Relaxed structures from a DFT study of Be on C's site in SiC (P63mc)

They can include metastable forms and reference structures, such as a clean host or a free molecule. Learned potentials proposed many of the starting structures, and made any amorphous part.

A periodic cell (BeC199Si200, charge -2), relaxed in HSE06:
400
Lattice="15.3638 0 0 -7.6819 13.3055 0 0 0 20.1123" pbc="T T T"
Si 3.072 0.002 0.002
Si 6.146 0.002 0.002
Si 9.23 0.006 0.009
Si 15.352 0.006 0.009
Si 10.755 2.648 0.009
Si 13.826 2.648 0.009
Si 1.532 2.659 0.001
Si 4.609 2.661 -0.001
Si 7.686 2.659 0.001
Si 0.001 5.321 0.002
Si 3.072 5.323 -0.001
Si 6.145 5.323 -0.001
Si 9.216 5.321 0.002
Si 12.291 5.316 0.004
Si -1.536 7.983 0.002
Si 1.538 7.983 0.002
Si 4.609 7.988 0.001
Si 7.68 7.983 0.002
Si 10.753 7.983 0.002
Si -3.073 10.646 0.002
Si 0.006 10.648 0.004
Si 9.212 10.648 0.004
Si 3.083 10.652 0.009
Si 6.134 10.652 0.009
C 0.066 -0.001 1.888
C 3.091 -0.001 1.886
C 6.126 -0.001 1.886
C 9.151 -0.001 1.888
Be 12.291 0 1.904
C -1.505 2.72 1.888
C 1.539 2.663 1.887
C 4.609 2.662 1.886
C 7.679 2.663 1.887
C 10.722 2.72 1.888
C -3.073 5.331 1.888
C 0.008 5.339 1.886
C 3.073 5.322 1.885
C 6.144 5.322 1.886
C 9.21 5.339 1.886
C -4.608 7.984 1.887
C -1.538 7.984 1.887
C 1.525 7.968 1.886
C 4.609 7.98 1.887
C 7.692 7.968 1.886
C -6.138 10.64 1.888
C -3.073 10.643 1.887
C -0.008 10.64 1.888
C 3.038 10.588 1.888
C 6.18 10.588 1.888
Si -0.012 1.768 2.511
Si 3.072 1.773 2.511
Si 6.146 1.773 2.511
Si 9.23 1.768 2.511
Si 12.291 1.841 2.531
Si -1.524 4.45 2.512
Si 1.534 4.435 2.511
Si 4.609 4.435 2.511
Si 7.683 4.435 2.511
Si 10.741 4.45 2.512
Si -3.073 7.097 2.513
Si 0.001 7.096 2.514
Si 3.072 7.098 2.511
Si 6.146 7.098 2.511
Si 9.217 7.096 2.513
Si 1.53 9.739 2.512
Si 7.687 9.739 2.512
Si -4.609 9.757 2.513
Si -1.537 9.757 2.513
Si 4.609 9.771 2.511
Si -6.127 12.423 2.512
Si -3.073 12.42 2.514
Si -0.019 12.423 2.512
Si 3.014 12.385 2.531
Si 6.203 12.385 2.531
C -0.004 1.772 4.412
C 3.073 1.774 4.407
C 6.145 1.774 4.407
C 9.222 1.772 4.412
C -1.532 4.445 4.41
C 1.536 4.436 4.407
C 4.609 4.435 4.406
C 7.681 4.436 4.407
C 10.75 4.445 4.41
C -3.073 7.099 4.408
C -0.001 7.097 4.409
C 3.072 7.096 4.407
C 6.145 7.096 4.407
C 9.218 7.097 4.409
C 1.53 9.749 4.41
C 7.688 9.749 4.41
C -4.608 9.757 4.408
C -1.539 9.757 4.408
C 4.609 9.762 4.412
C -6.135 12.418 4.41
C -3.073 12.418 4.409
C -0.011 12.418 4.41
C 12.291 1.819 4.454
C 3.034 12.396 4.454
C 6.184 12.396 4.454
Si 3.073 -0.001 5.027
Si 6.145 -0.001 5.027
Si 12.291 0 4.969
Si -1.541 2.669 5.036
Si 1.529 2.658 5.023
Si 4.609 2.66 5.024
Si 7.688 2.658 5.023
Si 10.759 2.669 5.036
Si -3.073 5.321 5.024
Si -0.001 5.323 5.027
Si 3.072 5.323 5.024
Si 6.146 5.323 5.024
Si 9.218 5.323 5.027
Si -4.609 7.984 5.025
Si -1.537 7.984 5.025
Si 1.535 7.984 5.027
Si 4.609 7.991 5.023
Si 7.683 7.984 5.027
Si -6.147 10.645 5.024
Si -3.073 10.644 5.025
Si 0.001 10.645 5.024
Si 3.063 10.645 5.036
Si 6.154 10.645 5.036
Si -7.678 13.298 5.036
Si 1.532 13.298 5.036
C 0.008 0.004 6.927
C 3.074 0.002 6.917
C 6.144 0.002 6.917
C 9.209 0.004 6.927
C 12.291 0 6.9
C -1.529 2.667 6.927
C 1.538 2.663 6.915
C 4.609 2.662 6.914
C 7.679 2.663 6.915
C 10.746 2.667 6.927
C -3.073 5.323 6.915
C 0.002 5.323 6.917
C 3.073 5.322 6.914
C 6.145 5.322 6.914
C 9.216 5.323 6.917
C -4.61 7.983 6.915
C -1.537 7.983 6.915
C 1.537 7.981 6.917
C 4.609 7.981 6.915
C 7.681 7.981 6.917
C -6.145 10.644 6.915
C -3.073 10.645 6.915
C -0.001 10.644 6.915
C 3.072 10.635 6.927
C 6.146 10.635 6.927
Si 1.537 0.889 7.545
Si 4.609 0.888 7.541
Si 7.681 0.889 7.545
Si 10.758 0.885 7.534
Si 13.823 0.885 7.534
Si 0.002 3.548 7.545
Si 3.072 3.548 7.539
Si 6.145 3.548 7.539
Si 9.216 3.548 7.545
Si 12.291 3.546 7.541
Si -1.536 6.208 7.54
Si 1.536 6.209 7.541
Si 4.609 6.21 7.539
Si 7.681 6.209 7.541
Si 10.754 6.208 7.54
Si -3.073 8.871 7.54
Si 0.001 8.871 7.54
Si 3.074 8.869 7.545
Si 6.144 8.869 7.545
Si 9.217 8.871 7.54
Si -4.61 11.533 7.54
Si -1.536 11.533 7.54
Si 1.538 11.533 7.541
Si 4.609 11.536 7.534
Si 7.68 11.533 7.541
C 1.539 0.89 9.439
C 4.609 0.888 9.435
C 7.679 0.89 9.439
C 10.754 0.887 9.433
C 13.827 0.887 9.433
C 0.003 3.55 9.439
C 3.074 3.549 9.434
C 6.144 3.549 9.434
C 9.214 3.55 9.439
C 12.291 3.55 9.436
C -1.536 6.21 9.435
C 1.537 6.209 9.435
C 4.609 6.208 9.434
C 7.681 6.209 9.435
C 10.754 6.21 9.435
C -3.073 8.871 9.435
C 0 8.87 9.435
C 3.073 8.867 9.439
C 6.145 8.867 9.439
C 9.218 8.87 9.435
C -4.609 11.532 9.435
C -1.537 11.532 9.435
C 1.535 11.531 9.436
C 4.609 11.532 9.433
C 7.683 11.531 9.436
Si -0.001 0.001 10.051
Si 3.073 0.001 10.055
Si 6.145 0.001 10.055
Si 9.218 0.001 10.051
Si 12.291 0 10.05
Si -1.536 2.66 10.051
Si 1.538 2.662 10.057
Si 4.609 2.662 10.055
Si 7.68 2.662 10.057
Si 10.754 2.66 10.051
Si -3.073 5.322 10.053
Si 0.001 5.322 10.055
Si 3.073 5.322 10.055
Si 6.145 5.322 10.055
Si 9.217 5.322 10.055
Si -4.61 7.983 10.054
Si -1.536 7.983 10.054
Si 1.537 7.982 10.055
Si 4.609 7.982 10.057
Si 7.681 7.982 10.055
Si -6.146 10.645 10.053
Si -3.073 10.645 10.054
Si 0 10.645 10.053
Si 3.074 10.645 10.051
Si 6.144 10.644 10.051
C 0.001 0 11.938
C 3.074 0 11.941
C 6.144 0 11.941
C 9.217 0 11.938
C 12.291 0 11.936
C -1.536 2.662 11.938
C 1.538 2.662 11.942
C 4.609 2.662 11.942
C 7.68 2.662 11.942
C 10.754 2.662 11.938
C -3.073 5.324 11.939
C 0 5.324 11.941
C 3.073 5.322 11.942
C 6.145 5.322 11.941
C 9.217 5.324 11.941
C -4.609 7.984 11.941
C -1.537 7.984 11.941
C 1.535 7.982 11.941
C 4.609 7.982 11.942
C 7.682 7.982 11.941
C -6.144 10.644 11.939
C -3.073 10.644 11.941
C -0.002 10.644 11.939
C 3.072 10.644 11.938
C 6.146 10.644 11.938
Si 0 1.774 12.568
Si 3.073 1.774 12.571
Si 6.145 1.774 12.571
Si 9.218 1.774 12.568
Si 12.291 1.774 12.566
Si -1.537 4.436 12.567
Si 1.536 4.436 12.571
Si 4.609 4.435 12.571
Si 7.682 4.436 12.571
Si 10.755 4.436 12.567
Si -3.073 7.097 12.571
Si -0.001 7.097 12.571
Si 3.072 7.096 12.571
Si 6.146 7.097 12.571
Si 9.218 7.097 12.571
Si -4.609 9.758 12.571
Si -1.537 9.758 12.571
Si 1.535 9.757 12.567
Si 4.609 9.758 12.568
Si 7.683 9.757 12.567
Si -6.145 12.418 12.567
Si -3.073 12.418 12.571
Si -0.001 12.418 12.567
Si 3.073 12.419 12.566
Si 6.145 12.419 12.566
C 0 1.775 14.456
C 3.073 1.774 14.461
C 6.145 1.774 14.461
C 9.218 1.775 14.456
C 12.291 1.776 14.452
C -1.537 4.439 14.455
C 1.536 4.436 14.461
C 4.609 4.435 14.462
C 7.682 4.436 14.461
C 10.754 4.439 14.455
C -3.073 7.097 14.461
C -0.001 7.097 14.461
C 3.072 7.096 14.461
C 6.146 7.096 14.461
C 9.219 7.097 14.461
C -4.609 9.757 14.461
C -1.537 9.757 14.461
C 1.533 9.756 14.455
C 4.609 9.757 14.456
C 7.685 9.756 14.455
C -6.143 12.417 14.455
C -3.073 12.418 14.461
C -0.003 12.417 14.455
C 3.071 12.418 14.452
C 6.146 12.418 14.452
Si 3.072 -0.001 15.084
Si 6.146 -0.001 15.084
Si 12.291 0 15.079
Si -1.538 2.664 15.077
Si 1.535 2.66 15.085
Si 4.609 2.661 15.085
Si 7.683 2.661 15.085
Si 10.756 2.664 15.077
Si -3.073 5.322 15.084
Si -0.002 5.323 15.084
Si 3.072 5.323 15.085
Si 6.146 5.323 15.085
Si 9.219 5.323 15.084
Si -4.609 7.984 15.086
Si -1.537 7.984 15.086
Si 1.535 7.984 15.084
Si 4.609 7.985 15.085
Si 7.682 7.984 15.084
Si -6.146 10.645 15.084
Si -3.073 10.644 15.086
Si 0 10.645 15.084
Si 3.069 10.644 15.078
Si 6.149 10.644 15.078
Si -7.68 13.303 15.078
Si 1.534 13.303 15.078
C 3.073 0 16.967
C 6.144 0 16.967
C 12.291 0 16.953
C -1.537 2.669 16.951
C 1.536 2.661 16.966
C 4.609 2.662 16.968
C 7.682 2.661 16.966
C 10.755 2.669 16.951
C -3.073 5.323 16.968
C 0 5.323 16.967
C 3.073 5.322 16.968
C 6.145 5.322 16.968
C 9.218 5.323 16.967
C -4.609 7.984 16.97
C -1.537 7.984 16.969
C 1.535 7.983 16.967
C 4.609 7.984 16.966
C 7.682 7.983 16.967
C -6.145 10.644 16.968
C -3.073 10.644 16.969
C -0.001 10.644 16.968
C 3.065 10.641 16.951
C 6.152 10.641 16.951
C -7.676 13.301 16.951
C 1.529 13.301 16.951
Si 1.533 0.885 17.601
Si 4.609 0.886 17.6
Si 7.684 0.885 17.601
Si 10.745 0.893 17.582
Si 13.836 0.893 17.582
Si -0.003 3.547 17.601
Si 3.071 3.547 17.601
Si 6.147 3.547 17.601
Si 9.221 3.547 17.601
Si 12.291 3.544 17.6
Si -1.537 6.208 17.601
Si 1.535 6.21 17.6
Si 4.609 6.211 17.601
Si 7.682 6.21 17.6
Si 10.755 6.208 17.601
Si -3.073 8.871 17.601
Si 0 8.871 17.601
Si 3.072 8.874 17.601
Si 6.145 8.874 17.601
Si 9.217 8.871 17.601
Si -4.611 11.532 17.601
Si -1.536 11.532 17.601
Si 1.54 11.534 17.6
Si 4.609 11.521 17.582
Si 7.678 11.534 17.6
C 10.727 0.903 19.435
C 13.855 0.903 19.435
C 4.609 11.5 19.435
C 1.54 0.886 19.487
C 4.609 0.888 19.487
C 7.677 0.886 19.487
C 3.072 3.548 19.489
C 6.145 3.548 19.489
C 12.291 3.546 19.489
C 0.001 3.552 19.487
C 9.217 3.553 19.487
C -1.537 6.21 19.49
C 1.536 6.209 19.487
C 4.609 6.209 19.489
C 7.681 6.209 19.487
C 10.755 6.21 19.49
C -3.073 8.871 19.491
C -0.001 8.871 19.49
C 3.07 8.868 19.487
C 6.148 8.868 19.487
C 9.218 8.871 19.49
C -4.609 11.531 19.49
C -1.537 11.531 19.49
C 1.538 11.533 19.489
C 7.68 11.533 19.489
Si 12.291 0 20.068

A periodic cell (BeC199Si200, net moment 2 μB), relaxed in DD-r2SCAN (15.1% exact exchange):
400
Lattice="15.3472 0 0 -7.6736 13.291 0 0 0 20.0951" pbc="T T T"
Si -1.535 7.975 -0.002
Si 1.535 7.975 -0.002
Si 0 10.633 -0.002
Be -0.001 0.001 1.813
C 3.095 0.005 1.884
C 6.147 0.002 1.882
C 9.2 0.002 1.882
C 12.251 0.005 1.884
C 1.552 2.679 1.884
C 4.604 2.659 1.885
C 7.673 2.659 1.883
C 10.742 2.659 1.885
C 13.795 2.679 1.884
C 0 5.319 1.885
C 3.075 5.323 1.882
C 6.139 5.316 1.883
C 9.207 5.316 1.883
C 12.272 5.323 1.882
C -1.535 7.975 1.884
C 1.534 7.975 1.884
C 4.601 7.967 1.882
C 7.673 7.974 1.885
C 10.745 7.967 1.882
C -3.068 10.632 1.885
C 0 10.633 1.884
C 3.067 10.632 1.885
C 6.13 10.608 1.884
C 9.217 10.608 1.884
Si 3.072 1.774 2.522
Si 6.14 1.774 2.512
Si 9.207 1.774 2.512
Si 12.275 1.774 2.522
Si -1.544 4.448 2.515
Si 1.543 4.448 2.515
Si 4.606 4.431 2.512
Si 7.673 4.431 2.511
Si 10.741 4.431 2.512
Si -3.069 7.089 2.513
Si 0 7.091 2.512
Si 3.068 7.089 2.513
Si 6.139 7.087 2.512
Si 9.207 7.087 2.512
Si -4.594 9.731 2.515
Si -1.533 9.746 2.512
Si 1.532 9.746 2.512
Si 4.593 9.731 2.515
Si 7.673 9.744 2.522
Si -3.05 12.404 2.515
Si 0 12.404 2.513
Si 3.05 12.404 2.515
Si 0 1.904 2.601
Si -6.025 12.339 2.6
Si 6.024 12.339 2.601
C 3.067 1.771 4.413
C 6.139 1.773 4.404
C 9.208 1.773 4.404
C 12.279 1.771 4.414
C -1.538 4.435 4.406
C 1.537 4.435 4.406
C 4.604 4.431 4.404
C 7.673 4.431 4.403
C 10.742 4.431 4.404
C -3.069 7.089 4.404
C 0 7.09 4.403
C 3.069 7.089 4.404
C 6.139 7.088 4.404
C 9.208 7.088 4.404
C -4.602 9.742 4.406
C -1.534 9.747 4.403
C 1.534 9.747 4.403
C 4.601 9.742 4.406
C 7.673 9.749 4.413
C -3.064 12.405 4.406
C 0 12.405 4.404
C 3.064 12.405 4.406
C 0 1.807 4.462
C -6.109 12.388 4.461
C 6.108 12.388 4.462
Si 0 0 5.019
Si 6.142 0.001 5.027
Si 9.205 0.001 5.027
Si 4.606 2.659 5.027
Si 7.673 2.659 5.025
Si 10.741 2.659 5.027
Si -3.072 5.319 5.027
Si 0 5.319 5.027
Si 3.072 5.319 5.027
Si 6.139 5.316 5.025
Si 9.207 5.316 5.025
Si -4.604 7.971 5.027
Si -1.535 7.975 5.025
Si 1.534 7.975 5.025
Si 4.603 7.971 5.027
Si 7.673 7.973 5.027
Si -3.068 10.632 5.027
Si 0 10.633 5.025
Si 3.067 10.632 5.027
Si 3.085 0.003 5.051
Si 12.261 0.003 5.051
Si 1.545 2.671 5.051
Si 13.802 2.671 5.051
Si 6.133 10.618 5.051
Si 9.214 10.618 5.051
C 0 0 6.91
C 3.076 0.003 6.926
C 6.14 0.001 6.91
C 9.207 0.001 6.91
C 12.27 0.003 6.926
C 1.541 2.663 6.926
C 4.606 2.66 6.912
C 7.673 2.659 6.909
C 10.74 2.66 6.912
C 13.806 2.663 6.926
C -3.071 5.317 6.91
C 0 5.317 6.91
C 3.071 5.317 6.91
C 6.139 5.316 6.909
C 9.208 5.316 6.909
C -4.605 7.973 6.91
C -1.535 7.975 6.908
C 1.534 7.975 6.908
C 4.604 7.973 6.91
C 7.673 7.972 6.912
C -3.069 10.633 6.91
C 0 10.633 6.908
C 3.069 10.633 6.91
C 6.138 10.625 6.926
C 9.209 10.625 6.926
Si 1.535 0.887 7.543
Si 4.609 0.89 7.546
Si 7.673 0.887 7.539
Si 10.738 0.89 7.546
Si 13.811 0.887 7.543
Si 0 3.547 7.544
Si 3.074 3.547 7.546
Si 6.14 3.545 7.538
Si 9.206 3.545 7.538
Si 12.272 3.547 7.546
Si -1.536 6.203 7.538
Si 1.535 6.203 7.538
Si 4.605 6.202 7.539
Si 7.673 6.201 7.538
Si 10.742 6.202 7.539
Si -3.07 8.86 7.538
Si 0 8.861 7.537
Si 3.069 8.86 7.538
Si 6.139 8.855 7.546
Si 9.208 8.855 7.546
Si -4.602 11.518 7.544
Si -1.534 11.52 7.538
Si 1.534 11.52 7.538
Si 4.602 11.518 7.544
Si 7.673 11.518 7.543
C 1.535 0.886 9.43
C 4.607 0.888 9.432
C 7.673 0.887 9.427
C 10.74 0.888 9.432
C 13.812 0.886 9.43
C 0 3.546 9.43
C 3.072 3.546 9.432
C 6.14 3.545 9.428
C 9.207 3.545 9.428
C 12.274 3.546 9.432
C -1.536 6.203 9.427
C 1.535 6.203 9.427
C 4.605 6.202 9.427
C 7.673 6.201 9.428
C 10.742 6.202 9.427
C -3.07 8.86 9.427
C 0 8.861 9.426
C 3.069 8.86 9.427
C 6.139 8.857 9.432
C 9.208 8.857 9.432
C -4.603 11.518 9.43
C -1.534 11.52 9.427
C 1.534 11.52 9.427
C 4.603 11.518 9.43
C 7.673 11.519 9.43
Si 0 0 10.048
Si 3.071 0.001 10.048
Si 6.14 0.001 10.049
Si 9.206 0.001 10.049
Si 12.276 0.001 10.048
Si -1.536 2.66 10.048
Si 1.536 2.66 10.048
Si 7.673 2.659 10.049
Si -3.071 5.318 10.049
Si 0 5.318 10.048
Si 3.07 5.318 10.049
Si 6.139 5.316 10.049
Si 9.208 5.316 10.049
Si -4.604 7.973 10.049
Si -1.535 7.975 10.048
Si 1.534 7.975 10.048
Si 4.603 7.973 10.049
Si -6.139 10.631 10.048
Si -3.068 10.632 10.048
Si 0 10.633 10.048
Si 3.068 10.632 10.048
Si 6.138 10.631 10.048
Si 4.606 2.66 10.051
Si 10.74 2.66 10.051
Si 7.673 7.972 10.051
C 0 0 11.928
C 3.071 0 11.929
C 6.14 0 11.931
C 9.206 0 11.931
C 12.276 0 11.929
C -1.536 2.66 11.929
C 1.535 2.66 11.929
C 4.606 2.659 11.932
C 7.673 2.659 11.932
C 10.741 2.659 11.932
C -3.071 5.318 11.931
C 0 5.319 11.929
C 3.07 5.318 11.931
C 6.139 5.316 11.932
C 9.208 5.316 11.932
C -4.604 7.973 11.931
C -1.535 7.975 11.931
C 1.534 7.975 11.931
C 4.603 7.973 11.931
C 7.673 7.973 11.932
C -6.138 10.631 11.929
C -3.068 10.632 11.929
C 0 10.633 11.931
C 3.067 10.632 11.929
C 6.138 10.631 11.929
Si 0 1.773 12.554
Si 3.07 1.773 12.557
Si 6.139 1.772 12.561
Si 9.207 1.772 12.561
Si 12.276 1.773 12.557
Si -1.535 4.433 12.556
Si 1.535 4.433 12.556
Si 4.604 4.431 12.561
Si 7.673 4.431 12.561
Si 10.743 4.431 12.561
Si -3.069 7.089 12.56
Si 0 7.09 12.559
Si 3.069 7.089 12.56
Si 6.138 7.088 12.561
Si 9.208 7.088 12.561
Si -4.602 9.746 12.556
Si -1.534 9.747 12.559
Si 1.534 9.747 12.559
Si 4.602 9.746 12.556
Si 7.673 9.746 12.557
Si -6.138 12.405 12.554
Si -3.067 12.404 12.556
Si 0 12.405 12.56
Si 3.067 12.404 12.556
Si 6.138 12.405 12.554
C 0 1.775 14.438
C 3.07 1.773 14.443
C 6.139 1.772 14.45
C 9.208 1.772 14.45
C 12.276 1.773 14.443
C -1.535 4.435 14.442
C 1.534 4.435 14.442
C 4.604 4.431 14.45
C 10.743 4.431 14.45
C -3.069 7.089 14.449
C 0 7.09 14.449
C 3.069 7.089 14.449
C 6.138 7.088 14.45
C 9.209 7.088 14.45
C -4.6 9.744 14.442
C -1.534 9.746 14.449
C 1.533 9.746 14.449
C 4.6 9.744 14.442
C 7.673 9.746 14.443
C -6.137 12.404 14.438
C -3.065 12.403 14.442
C 0 12.404 14.449
C 3.065 12.403 14.442
C 6.137 12.404 14.438
C 7.673 4.431 14.45
Si 0 0 15.054
Si 6.139 -0.001 15.069
Si 9.208 -0.001 15.069
Si -1.535 2.664 15.056
Si 1.534 2.664 15.056
Si 4.603 2.658 15.069
Si 7.673 2.658 15.071
Si 10.743 2.658 15.069
Si -3.069 5.317 15.069
Si 0 5.318 15.067
Si 3.069 5.317 15.069
Si 6.139 5.317 15.071
Si 9.208 5.317 15.071
Si -4.603 7.975 15.069
Si -1.535 7.975 15.07
Si 1.534 7.975 15.07
Si 4.603 7.975 15.069
Si 7.673 7.975 15.069
Si -6.134 10.631 15.056
Si -3.068 10.632 15.067
Si 0 10.633 15.07
Si 3.068 10.632 15.067
Si 6.134 10.631 15.056
Si -4.6 13.288 15.056
Si 4.599 13.288 15.056
C 0 0 16.931
C -1.535 2.669 16.932
C 1.535 2.669 16.932
C -6.13 10.627 16.932
C 6.13 10.627 16.932
C -4.595 13.286 16.932
C 4.595 13.286 16.932
C 6.14 0 16.953
C 9.207 0 16.953
C 4.604 2.658 16.953
C 7.673 2.659 16.955
C 10.743 2.658 16.953
C -3.07 5.318 16.953
C 0 5.318 16.952
C 3.069 5.318 16.953
C 6.139 5.316 16.955
C 9.208 5.316 16.955
C -4.603 7.974 16.953
C -1.535 7.975 16.955
C 1.534 7.975 16.955
C 4.603 7.974 16.953
C 7.673 7.975 16.953
C -3.068 10.632 16.952
C 0 10.633 16.955
C 3.068 10.632 16.952
Si 1.549 0.895 17.539
Si 13.797 0.895 17.539
Si 7.673 11.502 17.539
Si 4.604 0.885 17.579
Si 7.673 0.886 17.581
Si 10.743 0.885 17.579
Si 0 3.543 17.572
Si 3.068 3.545 17.579
Si 6.138 3.544 17.583
Si 9.209 3.544 17.583
Si 12.279 3.545 17.579
Si -1.535 6.203 17.582
Si 1.534 6.203 17.582
Si 4.604 6.203 17.581
Si 7.673 6.203 17.583
Si 10.743 6.203 17.581
Si -3.07 8.861 17.582
Si 0 8.861 17.583
Si 3.069 8.861 17.582
Si 6.138 8.862 17.579
Si 9.209 8.862 17.579
Si -4.605 11.52 17.572
Si -1.535 11.519 17.582
Si 1.535 11.519 17.582
Si 4.605 11.52 17.572
C 1.567 0.905 19.399
C 13.78 0.905 19.399
C 7.673 11.482 19.399
C 4.605 0.884 19.472
C 7.673 0.886 19.472
C 10.742 0.884 19.472
C 0 3.542 19.468
C 3.068 3.546 19.472
C 6.138 3.544 19.474
C 9.209 3.544 19.474
C 12.279 3.546 19.472
C -1.535 6.203 19.473
C 1.534 6.203 19.473
C 4.604 6.203 19.472
C 7.673 6.203 19.474
C 10.743 6.203 19.472
C -3.07 8.861 19.473
C 0 8.861 19.474
C 3.069 8.861 19.473
C 6.136 8.861 19.472
C 9.21 8.861 19.472
C -4.606 11.52 19.468
C -1.535 11.519 19.473
C 1.535 11.519 19.473
C 4.606 11.52 19.468
Si 0 0 19.93
Si 3.06 0.003 20.081
Si 6.139 0.001 20.091
Si 9.208 0.001 20.091
Si 12.287 0.003 20.081
Si 1.532 2.649 20.081
Si 13.814 2.649 20.081
Si 4.601 2.657 20.092
Si 7.673 2.658 20.093
Si 10.745 2.657 20.092
Si -3.07 5.317 20.091
Si 0 5.314 20.092
Si 3.07 5.317 20.091
Si 6.139 5.317 20.093
Si 9.208 5.317 20.093
Si -4.605 7.974 20.091
Si 4.604 7.974 20.091
Si 7.673 7.978 20.092
Si -3.072 10.634 20.092
Si 3.071 10.634 20.092
Si 6.146 10.64 20.081
Si 9.201 10.639 20.081
